Relaxed structures from a DFT study of these cases:
- Al on Ga's site with added F near the interface of amorphous SiO2 on amorphous InGaZnO4 (model 2)
- Al on Ga's site near the interface of amorphous SiO2 on amorphous InGaZnO4 (model 2)

They can include metastable forms and reference structures, such as a clean host or a free molecule. Learned potentials proposed many of the starting structures, and made any amorphous part.

A periodic cell (AlFGa19In20O150Si35Zn20, net moment 1 μB), relaxed in r2SCAN:
246
Lattice="11 0 0 0 11 0 0 0 26.7144" pbc="T T T"
O 6.966 1.411 0.145
In 8.362 5.729 0.065
In 10.994 9.032 0.103
Zn 9.018 1.145 0.232
O 3.528 9.062 0.152
O 7.232 3.906 0.521
Zn 10.71 3.506 0.611
O 6.693 6.874 0.727
O 6.801 9.451 0.925
Zn 5.883 0.128 0.966
O 9.728 10.55 1.047
Ga 2.548 10.523 1.128
Zn 2.671 7.556 1.228
O 9.747 7.834 1.346
Zn 2.349 2.543 1.716
O 3.961 6.23 1.674
O 4.238 0.033 1.82
O 9.523 2.387 1.768
O 1.453 9.172 1.82
O 1.007 4.053 2.009
O 9.066 5.302 2.056
O 1.629 0.847 2.19
Zn 10.708 6.518 2.335
In 8.473 9.216 2.311
Zn 10.556 0.737 2.485
In 7.878 3.397 2.575
In 5.717 6.642 2.586
O 3.544 3.318 2.94
O 1.497 6.816 2.9
In 2.843 5.234 3.179
O 6.61 1.985 3.431
O 7.469 7.606 3.441
Ga 4.584 10.239 3.486
O 6.747 5.041 3.617
Ga 1.631 8.554 3.633
O 8.946 10.848 3.563
O 3.536 8.747 3.728
In 0.074 3.579 3.801
Ga 8.488 5.948 3.8
O 6.393 10.162 3.781
Zn 4.796 2.372 4.014
Zn 1.895 0.818 4.308
O 0.112 1.601 4.266
O 9.13 3.995 4.358
O 4.431 6.241 4.408
O 10.09 6.639 4.378
O 3.867 0.596 4.513
Ga 7.309 0.654 4.533
O 0.866 9.971 4.605
O 1.55 4.629 5.051
Zn 6.934 8.621 5.143
Zn 10.018 10.901 5.202
Ga 5.724 5.118 5.31
O 1.799 7.736 5.502
Ga 3.736 7.706 5.468
O 4.562 3.624 5.582
O 8.65 1.202 5.771
O 8.553 9.323 5.941
O 5.084 8.989 5.97
Ga 2.764 3.607 6.114
In 0.258 6.301 6.097
O 6.617 6.695 6.112
O 2.323 1.799 6.213
O 6.206 0.944 6.255
In 9.045 3.217 6.359
O 7.044 4.193 6.36
Ga 1.109 9.428 6.441
In 4.329 0.034 6.526
O 0.031 10.954 6.9
O 9.555 5.267 7.047
O 3.966 6.668 7.044
O 2.728 9.774 7.198
Zn 6.152 2.69 7.273
Ga 7.74 5.76 7.281
Ga 0.883 1.501 7.376
O 10.893 3.032 7.352
O 10.887 8.291 7.401
Zn 7.888 0.453 7.518
Zn 5.569 7.713 7.528
Al 9.131 8.739 7.466
O 2.811 4.095 7.872
O 8.059 2.416 8.118
O 1.047 6.072 8.17
O 8.295 7.372 8.199
Ga 2.95 5.933 8.368
O 4.195 0.66 8.54
Zn 10.906 4.521 8.621
O 8.669 9.976 8.616
Zn 3.328 2.5 8.859
O 5.386 3.053 8.994
O 7.125 5.316 9.04
O 1.611 1.496 9.068
O 5.411 8.751 9.069
F 6.732 0.335 9.201
Ga 0.664 7.819 9.203
In 3.477 9.686 9.161
O 2.568 7.711 9.525
Ga 8.554 2.765 9.844
O 4.103 5.704 9.838
Ga 8.651 6.282 9.778
Ga 5.628 4.645 9.921
O 0.632 9.619 9.947
Zn 9.955 10.601 9.925
O 9.923 1.549 10.114
O 9.452 4.467 10.119
O 10.289 7.159 10.207
In 7.085 9.216 10.184
In 5.222 1.216 10.423
Ga 0.64 2.05 10.503
O 3.701 2.656 10.82
O 1.016 3.85 10.836
O 3.531 10.605 11.038
Ga 3.651 7.08 11.147
O 7.818 7.284 11.102
O 7.348 2.244 11.155
O 8.787 9.882 11.425
Ga 2.725 3.93 11.635
O 6.067 10.582 11.554
O 5.893 4.779 11.743
In 1.586 10.162 11.731
Zn 10.548 4.747 11.884
O 5.197 7.827 11.942
O 0.891 1.14 12.068
O 2.912 5.699 12.24
In 9.62 8.043 12.198
O 2.638 8.3 12.251
In 7.69 0.504 12.423
Zn 6.857 3.429 12.724
In 6.671 6.48 12.721
O 10.714 6.377 12.818
In 4.415 9.647 12.8
Zn 1.417 7.072 13.155
O 0.254 9.142 13.269
O 2.618 3.404 13.402
O 6.187 1.83 13.522
O 8.058 4.798 13.516
O 10.33 3.529 13.578
O 9.057 0.795 13.834
O 8.136 7.668 13.78
O 2.419 10.532 13.779
In 0.927 2.142 13.865
In 3.458 5.089 14.242
O 5.498 10.476 14.336
O 5.293 6.186 14.418
Si 9.155 4.148 14.548
Si 1.116 9.889 14.463
Si 5.585 1.009 14.8
O 0.175 0.095 15.039
Si 9.53 0.041 15.149
O 2.138 6.499 15.051
O 4.137 1.61 15.243
Si 8.152 8.161 15.323
O 8.909 9.574 15.317
O 8.277 3.066 15.388
O 4.012 8.216 15.573
O 1.6 2.531 15.714
O 9.832 5.042 15.744
Si 5.292 7.225 15.695
O 1.424 8.915 15.708
O 6.596 8.134 15.796
Si 2.503 7.765 16.015
O 6.579 1.207 16.087
Si 3.122 2.462 16.134
O 3.824 4.035 16.168
O 8.91 7.301 16.446
O 9.182 0.851 16.493
Si 7.976 1.921 16.484
O 5.068 6.251 16.973
Si 9.369 5.887 17.051
Si 4.618 4.773 17.432
O 2.525 7.525 17.601
O 3.123 1.979 17.664
O 5.884 3.905 17.847
O 8.159 5.168 17.859
O 8.001 2.518 17.985
O 10.514 6.178 18.16
O 0.718 0.804 18.419
Si 7.373 3.906 18.489
O 3.617 4.846 18.673
Si 1.992 1.791 18.791
Si 2.546 7.933 19.167
O 1.377 3.205 19.272
O 9.846 9.79 19.273
O 2.953 9.473 19.424
Si 10.833 0.069 19.576
Si 10.828 6.558 19.709
O 1.1 7.545 19.753
O 2.873 1.094 19.966
O 3.615 7.07 20.001
O 7.342 3.94 20.101
Si 3.771 5.481 20.163
O 9.902 1.147 20.375
O 9.67 7.436 20.448
O 0.102 5.163 20.51
Si 2.541 10.612 20.513
Si 9.278 8.999 20.62
O 0.944 10.524 20.638
Si 1.238 4.01 20.669
O 5.226 5.285 20.764
O 2.628 4.766 21.047
O 7.688 9.057 20.989
Si 6.481 4.489 21.362
Si 9.384 0.597 21.819
O 0.972 2.879 21.796
O 7.762 0.543 21.935
O 9.813 9.985 21.856
O 3.191 10.463 21.957
O 5.879 3.274 22.243
O 7.354 5.506 22.233
O 5.646 9.872 22.341
Si 7.236 10.013 22.25
O 10.034 1.524 22.966
Si 4.386 10.614 23.01
Si 0.461 2.269 23.193
O 4.846 1.122 23.342
O 9.621 4.976 23.401
O 8.848 7.402 23.392
Si 8.268 5.881 23.509
Si 5.299 2.642 23.593
O 7.836 9.719 23.738
O 1.384 1.213 24.032
O 3.95 3.379 24.174
O 0.485 3.484 24.245
O 0.935 6.016 24.283
Si 8.875 8.664 24.409
O 3.879 9.933 24.378
Si 10.778 4.897 24.501
O 6.45 2.792 24.739
O 3.216 7.363 24.811
O 7.535 5.619 24.896
O 10.298 9.201 24.883
Si 2.054 6.385 25.393
Si 4 8.675 25.376
O 5.586 8.343 25.456
Si 1.202 1.264 25.659
Si 3.455 3.527 25.707
O 8.166 8.152 25.808
O 2.753 4.967 25.911
O 10.224 4.909 26.047
O 10.775 1.821 26.19
O 2.37 2.369 26.25
O 1.533 10.815 26.288
Si 6.353 2.871 26.359
O 1.298 7.156 26.597
Si 6.739 8.231 26.554
O 4.751 3.161 26.657

A periodic cell (AlFGa19In20O150Si35Zn20, charge +1), relaxed in r2SCAN:
246
Lattice="11 0 0 0 11 0 0 0 26.7144" pbc="T T T"
In 0.03 9.04 0.008
O 7.037 1.493 0.142
In 8.451 5.838 0.08
O 3.567 9.051 0.129
Zn 9.054 1.181 0.21
O 7.278 3.992 0.517
Zn 10.779 3.536 0.553
O 6.748 6.949 0.729
Zn 5.929 0.215 0.938
O 6.814 9.517 0.882
O 9.777 10.551 0.944
Ga 2.595 10.508 1.073
Zn 2.71 7.545 1.179
O 9.763 7.808 1.239
Zn 2.417 2.523 1.672
O 4.003 6.238 1.66
O 4.273 0.064 1.772
O 9.605 2.458 1.8
O 1.487 9.166 1.78
O 1.084 4.061 1.96
O 1.665 0.834 2.134
O 9.116 5.345 2.091
In 8.517 9.237 2.209
Zn 10.744 6.587 2.32
Zn 10.617 0.717 2.363
In 7.908 3.472 2.548
In 5.766 6.685 2.564
O 3.585 3.303 2.916
O 1.531 6.816 2.909
In 2.86 5.205 3.108
O 6.636 2.016 3.318
O 7.52 7.675 3.442
Ga 4.619 10.284 3.44
O 8.946 10.85 3.461
O 6.787 5.098 3.644
Ga 1.717 8.576 3.573
In 0.024 3.559 3.663
O 3.62 8.755 3.671
Ga 8.527 6.016 3.817
O 6.404 10.204 3.797
Zn 4.851 2.375 3.988
Zn 1.935 0.81 4.223
O 0.171 1.609 4.208
Ga 7.399 0.698 4.391
O 9.174 4.089 4.402
O 4.5 6.263 4.36
O 10.115 6.781 4.38
O 3.87 0.624 4.475
O 0.96 9.972 4.585
Zn 10.09 0.115 5.035
O 1.548 4.569 4.999
Zn 7.02 8.734 5.149
Ga 5.687 5.139 5.304
Ga 3.836 7.714 5.409
O 1.916 7.739 5.475
O 8.643 1.359 5.641
O 4.545 3.61 5.559
In 0.351 6.269 5.971
O 5.08 9.034 5.985
Ga 2.727 3.512 6.068
O 8.423 9.694 6.111
O 6.136 1.053 6.179
O 2.235 1.716 6.246
O 6.832 6.91 6.173
In 9.073 3.248 6.391
O 6.998 4.286 6.376
Ga 1.23 9.359 6.36
In 4.316 0.08 6.494
O 4.175 6.558 6.928
O 10.897 10.815 6.894
O 9.578 5.349 7.033
Zn 6.092 2.741 7.22
Ga 7.804 5.767 7.197
O 2.71 9.882 7.231
Zn 7.719 0.482 7.322
Al 9.61 9.439 7.332
Ga 0.784 1.418 7.412
O 10.971 8.304 7.422
O 10.897 3.034 7.464
Zn 5.632 7.8 7.515
O 2.877 3.981 7.839
O 1.283 6.091 7.905
O 8.084 2.38 8.103
Ga 3.099 5.818 8.197
O 4.231 0.719 8.531
Zn 0.046 4.644 8.584
O 8.353 8.796 8.778
O 8.944 10.196 8.757
Zn 3.169 2.379 8.864
O 7.183 5.765 8.947
O 5.601 3.183 9.009
F 6.742 0.143 9.067
O 1.509 1.243 9.091
O 5.256 8.652 9.117
Ga 0.589 7.611 9.203
In 3.467 9.745 9.168
O 10.394 6.255 9.611
O 2.425 7.827 9.627
O 4.158 5.817 9.732
Ga 5.699 4.791 9.831
Ga 8.465 2.524 9.882
Ga 8.671 5.882 10.081
O 9.892 1.411 10.166
In 5.37 1.361 10.262
Ga 0.609 1.918 10.533
In 6.796 8.962 10.454
Zn 9.725 10.557 10.507
O 9.063 4.152 10.588
O 10.981 8.988 10.558
O 3.683 2.627 10.739
O 0.965 3.73 10.807
O 3.249 10.532 11.039
Ga 3.657 7.101 11.11
O 7.253 2.003 11.196
O 8.015 7.14 11.219
O 5.793 10.628 11.468
Ga 2.704 3.861 11.594
O 6.068 4.821 11.619
O 8.422 9.768 11.704
In 1.451 9.939 11.779
O 5.322 7.861 11.858
Zn 10.503 4.563 11.969
O 0.778 0.98 12.103
O 3.002 5.63 12.168
In 9.63 8.068 12.331
O 2.735 8.217 12.383
O 10.798 6.362 12.526
Zn 6.969 3.406 12.603
In 7.313 0.353 12.698
In 6.725 6.423 12.804
In 4.296 9.718 12.794
Zn 1.423 7.008 13.194
O 2.558 3.378 13.371
O 0.281 9.007 13.438
O 6.108 2.024 13.635
O 8.059 4.729 13.584
O 10.338 3.472 13.67
O 2.392 10.503 13.831
O 8.912 0.719 13.872
In 0.933 2.051 13.875
O 8.207 7.541 13.886
In 3.428 5.052 14.224
O 5.619 10.601 14.202
O 5.25 6.2 14.378
Si 9.155 4.1 14.629
Si 1.114 9.87 14.57
Si 5.553 1.105 14.851
O 0.123 0.089 15.03
O 2.132 6.5 15.066
Si 9.472 0.003 15.173
O 4.058 1.525 15.29
O 8.94 9.501 15.345
Si 8.152 8.111 15.401
O 8.321 3.032 15.51
O 4.003 8.222 15.577
O 1.58 2.539 15.716
Si 5.275 7.22 15.676
O 9.829 5.082 15.752
O 6.566 8.152 15.754
O 1.44 8.938 15.837
O 6.533 1.223 16.147
Si 2.509 7.754 16.06
Si 3.091 2.461 16.164
O 3.847 4.01 16.15
O 9.127 0.765 16.545
Si 7.959 1.873 16.567
O 8.826 7.276 16.584
O 5.094 6.222 16.935
Si 9.378 5.86 17.109
Si 4.639 4.755 17.429
O 2.575 7.484 17.635
O 3.111 2.015 17.695
O 5.904 3.896 17.866
O 8.215 5.078 17.91
O 7.971 2.436 18.076
O 10.55 6.17 18.177
O 0.716 0.814 18.41
Si 7.382 3.855 18.543
O 3.63 4.858 18.658
Si 1.972 1.809 18.812
Si 2.57 7.934 19.195
O 1.35 3.223 19.277
O 9.839 9.803 19.254
O 2.983 9.476 19.438
Si 10.834 0.07 19.565
Si 10.844 6.575 19.727
O 1.112 7.569 19.761
O 2.857 1.109 19.977
O 3.627 7.065 20.033
O 7.363 3.919 20.147
Si 3.785 5.473 20.16
O 9.922 1.161 20.368
O 9.67 7.451 20.437
O 0.117 5.191 20.543
Si 2.543 10.619 20.515
Si 9.271 9.013 20.601
O 0.946 10.507 20.616
Si 1.24 4.025 20.678
O 5.244 5.271 20.747
O 2.647 4.752 21.041
O 7.681 9.075 20.96
Si 6.481 4.481 21.384
Si 9.385 0.611 21.803
O 0.97 2.892 21.8
O 9.808 9.997 21.837
O 7.762 0.568 21.898
O 3.184 10.502 21.966
O 5.869 3.254 22.235
Si 7.23 10.04 22.215
O 7.326 5.498 22.277
O 5.641 9.899 22.309
O 10.035 1.523 22.965
Si 4.392 10.631 23.006
Si 0.456 2.276 23.188
O 4.872 1.121 23.396
O 9.627 5.012 23.393
O 8.825 7.43 23.354
Si 8.269 5.907 23.519
Si 5.32 2.647 23.604
O 7.836 9.758 23.704
O 1.399 1.23 24.017
O 3.973 3.395 24.173
O 0.466 3.486 24.248
O 0.97 6.014 24.246
Si 8.885 8.701 24.355
O 3.884 9.928 24.361
Si 10.794 4.918 24.479
O 6.483 2.848 24.733
O 3.253 7.349 24.787
O 10.33 9.205 24.797
O 7.582 5.671 24.934
Si 4.029 8.668 25.345
Si 2.081 6.383 25.361
O 5.614 8.346 25.419
Si 1.243 1.27 25.641
Si 3.493 3.544 25.704
O 8.194 8.227 25.779
O 2.764 4.97 25.912
O 10.268 4.953 26.038
O 10.83 1.832 26.207
O 2.423 2.363 26.239
O 1.571 10.808 26.245
Si 6.406 2.951 26.352
Si 6.764 8.287 26.519
O 1.327 7.168 26.56
O 4.796 3.206 26.657

A periodic cell (AlFGa19In20O150Si35Zn20, charge +1), relaxed in r2SCAN:
246
Lattice="11 0 0 0 11 0 0 0 26.7144" pbc="T T T"
In 8.376 5.828 0.044
In 0.057 9.039 0.131
O 7.079 1.479 0.157
O 3.534 9.034 0.168
Zn 9.043 1.142 0.334
Zn 10.765 3.558 0.541
O 7.228 3.993 0.487
O 6.715 6.989 0.74
O 6.913 9.575 1.042
Ga 2.693 10.514 1.102
Zn 2.704 7.537 1.23
O 9.778 7.821 1.304
Zn 6.176 0.401 1.449
O 9.691 10.605 1.423
Zn 2.542 2.598 1.642
O 3.935 6.119 1.592
O 9.623 2.477 1.801
O 1.454 9.249 1.798
O 4.372 10.986 1.835
O 1.092 4.059 1.962
O 9.062 5.315 2.042
O 1.844 0.902 2.141
Zn 10.909 0.843 2.257
Zn 10.735 6.522 2.319
In 8.529 9.089 2.433
In 7.862 3.415 2.49
In 5.681 6.562 2.502
O 1.521 6.858 2.886
O 3.616 3.302 3.008
O 6.61 1.842 3.104
In 2.82 5.203 3.138
O 7.407 7.554 3.433
O 3.596 8.665 3.541
Ga 4.618 10.183 3.49
O 6.722 5.001 3.599
Ga 1.675 8.631 3.583
In 10.983 3.616 3.656
Ga 8.452 5.912 3.781
O 6.51 10.247 3.852
O 0.15 1.619 4.098
Zn 4.755 2.376 4.217
Zn 1.997 0.887 4.297
O 9.078 3.951 4.347
O 4.434 6.249 4.315
O 10.084 6.576 4.299
O 3.885 0.495 4.543
O 9.362 9.509 4.548
Ga 7.048 0.867 4.65
O 1.094 10.09 4.592
O 1.475 4.635 4.99
Zn 10.229 0.211 5.068
Zn 6.794 8.591 5.073
Ga 5.699 5.198 5.312
Ga 3.695 7.652 5.354
O 1.804 7.809 5.456
O 8.582 1.209 5.61
O 4.461 3.832 5.636
O 8.631 9.006 5.74
O 5.825 1.586 5.848
O 4.957 8.952 5.816
In 0.296 6.321 5.968
Ga 2.68 3.672 6.11
O 6.628 6.78 6.067
O 2.225 1.882 6.165
In 9.011 3.278 6.383
O 7.066 4.302 6.357
Ga 1.172 9.521 6.423
In 4.515 0.002 6.538
O 0.005 0.005 6.86
O 4.036 6.632 6.941
O 9.583 5.319 6.969
F 6.614 10.419 6.965
Ga 7.803 5.907 7.218
O 2.755 9.927 7.243
Zn 6.08 2.885 7.282
Ga 0.856 1.53 7.404
Zn 5.547 7.788 7.446
Zn 8.159 0.519 7.488
O 10.804 3.04 7.507
O 10.958 8.39 7.454
Al 9.217 8.795 7.489
O 2.762 4.046 7.91
O 1.238 6.146 7.887
O 7.986 2.335 8.114
O 8.35 7.457 8.201
Ga 3.043 5.886 8.256
O 4.429 0.679 8.565
Zn 0.022 4.681 8.586
O 8.71 10.071 8.561
Zn 3.286 2.434 8.839
O 7.099 5.424 8.935
O 5.409 3.138 9.034
O 5.366 8.729 9.032
O 1.612 1.329 9.071
Ga 0.634 7.64 9.161
In 3.514 9.753 9.161
O 2.49 7.819 9.586
O 10.5 6.287 9.735
O 4.148 5.819 9.761
Ga 8.66 6.063 9.78
Ga 8.526 2.616 9.866
Ga 5.656 4.741 9.881
O 9.908 1.42 10.087
Zn 9.721 10.504 10.124
In 5.262 1.418 10.416
O 9.089 4.267 10.444
In 6.823 8.863 10.446
Ga 0.626 1.95 10.486
O 0.04 9.048 10.471
O 3.6 2.621 10.802
O 0.942 3.765 10.798
O 3.308 10.564 11.031
O 7.264 2.029 11.118
Ga 3.639 7.101 11.111
O 8.002 7.146 11.126
O 5.886 10.628 11.331
O 8.482 9.776 11.534
Ga 2.646 3.906 11.609
O 5.965 4.782 11.689
In 1.456 10.016 11.746
Zn 10.454 4.684 11.848
O 5.321 7.87 11.827
O 0.81 1.035 12.067
O 2.949 5.672 12.181
In 9.656 8.104 12.244
O 2.725 8.254 12.343
In 7.402 0.344 12.583
Zn 6.981 3.41 12.605
O 10.767 6.406 12.599
In 6.75 6.407 12.761
In 4.308 9.704 12.765
Zn 1.425 7.037 13.186
O 2.567 3.412 13.384
O 0.289 9.058 13.387
O 6.118 1.972 13.531
O 8.072 4.761 13.546
O 10.339 3.507 13.596
O 8.938 0.715 13.817
In 0.923 2.103 13.841
O 8.182 7.619 13.799
O 2.418 10.523 13.795
O 5.643 10.578 14.123
In 3.45 5.074 14.219
O 5.269 6.221 14.35
Si 1.134 9.896 14.529
Si 9.179 4.119 14.58
Si 5.578 1.081 14.78
O 0.142 0.11 14.998
O 2.153 6.523 15.049
Si 9.495 0.016 15.132
O 4.098 1.525 15.254
Si 8.167 8.128 15.341
O 8.948 9.523 15.322
O 8.313 3.046 15.431
O 4.027 8.242 15.559
O 1.596 2.502 15.693
O 9.861 5.054 15.739
Si 5.293 7.229 15.657
O 6.593 8.145 15.748
O 1.46 8.96 15.793
Si 2.529 7.779 16.035
O 6.567 1.212 16.066
Si 3.109 2.44 16.135
O 3.848 4.002 16.136
O 9.155 0.802 16.492
Si 7.974 1.895 16.506
O 8.878 7.269 16.485
O 5.087 6.221 16.906
Si 9.389 5.863 17.07
Si 4.635 4.755 17.411
O 2.584 7.504 17.609
O 3.119 1.997 17.671
O 5.899 3.896 17.848
O 8.192 5.108 17.85
O 7.978 2.464 18.014
O 10.526 6.175 18.174
O 0.729 0.806 18.422
Si 7.385 3.876 18.505
O 3.638 4.862 18.65
Si 1.996 1.795 18.807
Si 2.578 7.936 19.173
O 1.38 3.204 19.297
O 9.85 9.798 19.287
O 2.989 9.477 19.418
Si 10.85 0.068 19.584
Si 10.853 6.572 19.722
O 1.119 7.567 19.733
O 2.887 1.096 19.969
O 3.634 7.068 20.014
O 7.385 3.948 20.111
Si 3.806 5.479 20.152
O 9.936 1.16 20.383
O 0.145 5.188 20.528
O 9.699 7.446 20.469
Si 2.565 10.609 20.511
Si 9.297 9.008 20.641
O 0.968 10.51 20.63
Si 1.267 4.023 20.689
O 5.27 5.293 20.734
O 2.676 4.752 21.041
O 7.71 9.053 21.019
Si 6.528 4.525 21.364
Si 9.394 0.614 21.82
O 0.987 2.921 21.841
O 7.771 0.556 21.913
O 9.834 10.005 21.869
O 3.216 10.465 21.954
O 5.931 3.308 22.244
O 7.394 5.566 22.222
Si 7.251 10.031 22.262
O 5.665 9.863 22.369
O 10.031 1.543 22.973
Si 4.402 10.622 23.016
Si 0.452 2.289 23.217
O 4.877 1.134 23.317
O 9.664 5.051 23.385
O 8.905 7.474 23.44
Si 8.307 5.951 23.502
Si 5.343 2.648 23.574
O 7.863 9.783 23.755
O 1.379 1.228 24.047
O 3.993 3.388 24.151
O 0.438 3.48 24.301
O 1.007 6.018 24.263
Si 8.896 8.745 24.449
O 3.865 9.957 24.382
Si 10.81 4.944 24.494
O 6.492 2.796 24.723
O 3.313 7.363 24.831
O 7.564 5.677 24.881
O 10.297 9.328 24.961
Si 2.122 6.397 25.38
Si 4.048 8.712 25.388
O 5.647 8.506 25.517
Si 1.244 1.256 25.672
Si 3.503 3.534 25.679
O 8.19 8.241 25.849
O 2.793 4.966 25.891
O 10.249 4.984 26.042
O 2.408 2.382 26.232
O 10.821 1.764 26.285
Si 6.404 2.897 26.336
O 1.587 10.813 26.305
O 4.79 3.15 26.64
O 1.342 7.17 26.572
Si 6.784 8.396 26.633

A periodic cell (AlFGa19In20O150Si35Zn20, charge -1), relaxed in r2SCAN:
246
Lattice="11 0 0 0 11 0 0 0 26.7144" pbc="T T T"
O 6.974 1.451 0.119
In 8.386 5.797 0.105
In 10.974 9.034 0.074
O 3.508 9.051 0.131
Zn 9.012 1.148 0.224
O 7.23 3.955 0.516
Zn 10.702 3.508 0.617
O 6.695 6.932 0.741
O 6.785 9.506 0.913
Zn 5.905 0.212 1.029
O 9.721 10.54 1.006
Ga 2.53 10.52 1.092
Zn 2.656 7.546 1.211
O 9.702 7.803 1.289
Zn 2.343 2.536 1.74
O 3.957 6.234 1.664
O 4.214 0.048 1.776
O 9.499 2.395 1.758
O 1.432 9.163 1.778
O 1.001 4.048 2.01
O 1.596 0.842 2.135
O 9.061 5.314 2.083
In 8.465 9.23 2.295
Zn 10.68 6.553 2.354
Zn 10.525 0.723 2.458
In 7.861 3.42 2.575
In 5.7 6.683 2.594
O 3.562 3.333 2.916
O 1.479 6.811 2.882
In 2.841 5.236 3.176
O 6.574 1.966 3.326
Ga 4.541 10.254 3.448
O 7.456 7.639 3.47
O 6.728 5.069 3.619
Ga 1.636 8.561 3.6
O 8.905 10.811 3.577
O 3.541 8.732 3.666
In 0.052 3.619 3.806
Ga 8.464 5.963 3.827
O 6.338 10.173 3.76
Zn 4.791 2.377 4.029
O 0.109 1.636 4.222
Zn 1.863 0.809 4.257
O 3.805 0.611 4.449
O 9.114 4.033 4.374
O 4.419 6.269 4.394
O 10.055 6.702 4.396
Ga 7.295 0.663 4.477
O 0.898 9.986 4.543
O 1.544 4.638 5.054
Zn 10.03 0.136 5.181
Zn 6.843 8.676 5.154
Ga 5.696 5.166 5.32
O 1.787 7.746 5.464
Ga 3.701 7.713 5.466
O 4.538 3.664 5.566
O 8.544 1.29 5.736
O 4.998 9.011 5.987
O 6.061 1.03 6.133
In 0.256 6.315 6.09
O 6.59 6.75 6.134
O 2.343 1.8 6.232
Ga 2.753 3.619 6.151
O 8.212 9.533 6.221
In 9.008 3.228 6.392
O 7.027 4.256 6.351
Ga 1.07 9.461 6.383
In 4.218 0.091 6.488
O 0.05 10.988 6.838
O 3.927 6.633 7.015
O 9.522 5.306 7.06
Zn 6.123 2.729 7.178
O 2.666 9.786 7.2
O 10.903 3.048 7.323
Ga 7.711 5.808 7.3
O 10.851 8.268 7.3
Zn 7.636 0.391 7.426
Ga 0.888 1.504 7.398
Al 9.122 8.73 7.439
Zn 5.5 7.738 7.539
O 2.795 4.092 7.91
O 8.055 2.407 8.118
O 1.018 6.076 8.15
O 8.265 7.448 8.254
Ga 2.931 5.938 8.383
O 4.21 0.635 8.517
Zn 10.876 4.531 8.59
F 9.229 9.985 8.588
Zn 3.341 2.487 8.922
O 5.435 3.062 8.921
O 7.13 5.341 9.049
O 1.615 1.466 9.084
In 3.426 9.694 9.149
Ga 0.633 7.81 9.199
O 5.212 8.527 9.198
O 6.951 10.922 9.158
O 2.512 7.675 9.533
Ga 8.579 2.743 9.817
O 4.122 5.707 9.829
Ga 8.64 6.28 9.791
Ga 5.623 4.613 9.902
O 0.575 9.576 10.012
In 5.528 1.193 10.137
O 9.475 4.453 10.117
O 9.956 1.573 10.181
O 10.28 7.126 10.214
Zn 9.965 10.658 10.252
In 6.834 9.137 10.355
Ga 0.693 2.038 10.533
O 3.848 2.63 10.832
O 1.087 3.815 10.904
O 3.478 10.516 11.035
O 7.372 2.22 11.144
Ga 3.707 7.096 11.126
O 7.819 7.254 11.14
O 8.71 9.828 11.493
Ga 2.842 3.871 11.637
O 5.983 10.657 11.634
O 5.912 4.781 11.729
In 1.594 10.095 11.754
Zn 10.588 4.722 11.865
O 5.261 7.878 11.957
O 0.893 1.089 12.093
O 2.995 5.668 12.235
In 9.623 8.007 12.212
O 2.676 8.242 12.294
In 7.649 0.495 12.475
Zn 6.836 3.412 12.693
In 6.685 6.454 12.748
O 10.734 6.346 12.823
In 4.393 9.703 12.827
Zn 1.454 7.001 13.122
O 0.253 9.126 13.284
O 2.661 3.381 13.423
O 8.05 4.769 13.531
O 6.251 1.852 13.607
O 10.342 3.521 13.594
O 9.072 0.783 13.842
O 8.159 7.631 13.819
O 2.433 10.495 13.816
In 0.952 2.147 13.854
In 3.486 5.08 14.236
O 5.311 6.185 14.437
O 5.522 10.481 14.383
Si 1.116 9.86 14.481
Si 9.161 4.137 14.554
Si 5.613 1.012 14.848
O 0.185 0.069 15.065
O 2.155 6.464 15.071
Si 9.542 0.036 15.161
O 4.156 1.601 15.271
Si 8.159 8.158 15.345
O 8.902 9.576 15.332
O 8.308 3.062 15.43
O 4.014 8.205 15.596
O 1.607 2.517 15.719
O 9.829 5.06 15.739
Si 5.301 7.224 15.711
O 1.414 8.878 15.725
O 6.602 8.134 15.82
Si 2.506 7.738 16.022
Si 3.131 2.464 16.135
O 6.59 1.208 16.153
O 3.843 4.032 16.176
O 9.198 0.841 16.514
Si 7.997 1.916 16.517
O 8.915 7.316 16.487
O 5.088 6.245 16.99
Si 9.378 5.889 17.055
Si 4.633 4.768 17.44
O 2.53 7.51 17.614
O 3.13 1.996 17.673
O 5.897 3.902 17.873
O 8.174 5.168 17.872
O 8.026 2.518 18.02
O 10.531 6.17 18.161
O 0.721 0.811 18.406
Si 7.39 3.909 18.508
O 3.622 4.846 18.675
Si 1.989 1.803 18.784
Si 2.548 7.934 19.172
O 1.366 3.214 19.268
O 9.843 9.797 19.253
O 2.961 9.475 19.428
Si 10.832 0.074 19.556
Si 10.83 6.565 19.708
O 1.098 7.558 19.76
O 2.863 1.103 19.963
O 3.61 7.069 20.015
O 7.36 3.958 20.121
Si 3.771 5.48 20.164
O 9.905 1.155 20.353
O 9.663 7.444 20.433
O 0.104 5.176 20.518
Si 2.537 10.62 20.507
Si 9.271 9.008 20.599
O 0.939 10.522 20.619
Si 1.234 4.015 20.667
O 5.227 5.286 20.762
O 2.629 4.762 21.046
O 7.68 9.068 20.961
Si 6.475 4.489 21.373
Si 9.374 0.608 21.793
O 0.96 2.883 21.788
O 9.804 9.997 21.832
O 7.752 0.558 21.888
O 3.184 10.488 21.953
O 5.861 3.259 22.224
Si 7.226 10.03 22.22
O 7.317 5.501 22.275
O 5.636 9.886 22.31
O 10.016 1.533 22.945
Si 4.383 10.622 23.005
Si 0.442 2.277 23.185
O 4.86 1.12 23.36
O 9.601 5.004 23.407
O 8.803 7.427 23.372
Si 8.246 5.903 23.533
Si 5.298 2.648 23.593
O 7.832 9.756 23.706
O 1.368 1.224 24.015
O 3.942 3.381 24.161
O 0.454 3.493 24.231
O 0.928 6.015 24.262
Si 8.858 8.691 24.388
O 3.87 9.924 24.356
Si 10.762 4.909 24.504
O 6.455 2.839 24.724
O 3.214 7.358 24.783
O 10.297 9.194 24.841
O 7.544 5.662 24.936
Si 2.048 6.387 25.372
O 5.577 8.349 25.445
Si 3.991 8.671 25.361
Si 1.198 1.272 25.648
Si 3.451 3.531 25.698
O 8.145 8.216 25.791
O 2.746 4.971 25.891
O 10.222 4.922 26.051
O 10.774 1.831 26.18
O 2.371 2.371 26.229
O 1.53 10.812 26.244
Si 6.363 2.916 26.35
O 4.755 3.183 26.639
O 1.289 7.159 26.568
Si 6.725 8.281 26.553
